Relaxed structures: AlN/GaN on Al0.35Ga0.65N(10−10)

Each layer is strained to the substrate's lattice, and an alloy is one quasirandom cell.

Bulk AlN, strained in its (10-10) plane (AlN), relaxed in r2SCAN+rVV10:
{"group": "Cmc2_1", "cell": {"a": 3.154, "b": 5.309, "c": 5.107}, "sites": [["Al", "4a", 0, 0.3326, 0.2513], ["N", "4a", 0, 0.3306, 0.8737]]}

Bulk GaN, strained in its (10-10) plane (GaN), relaxed in r2SCAN+rVV10:
{"group": "Cmc2_1", "cell": {"a": 3.154, "b": 5.552, "c": 5.107}, "sites": [["Ga", "4a", 0, 0.166, 0.748], ["N", "4a", 0, 0.1651, 0.127]]}

A superlattice of the two layers (8 Al, 8 Ga and 16 N atoms), relaxed in r2SCAN:
32
Lattice="5.107 0 0 0 3.154 0 0 0 21.7212" pbc="T T T"
N 0.623 1.577 0.928
Al 3.816 1.577 0.894
Al 1.262 0 1.773
N 3.184 0 1.754
Al 3.813 0 3.542
N 0.634 0 3.558
Al 1.26 1.577 4.423
N 3.188 1.577 4.408
N 0.635 1.577 6.21
Al 3.813 1.577 6.195
Al 1.259 0 7.075
N 3.188 0 7.059
Al 3.816 0 8.845
N 0.631 0 8.864
Al 1.263 1.577 9.723
N 3.177 1.577 9.689
N 0.67 1.577 11.507
Ga 3.829 1.577 11.535
Ga 1.273 0 12.462
N 3.215 0 12.477
N 0.66 0 14.303
Ga 3.83 0 14.316
Ga 1.276 1.577 15.243
N 3.213 1.577 15.255
N 0.66 1.577 17.084
Ga 3.83 1.577 17.095
Ga 1.277 0 18.023
N 3.214 0 18.035
N 0.662 0 19.862
Ga 3.827 0 19.877
Ga 1.275 1.577 20.804
N 3.224 1.577 20.832
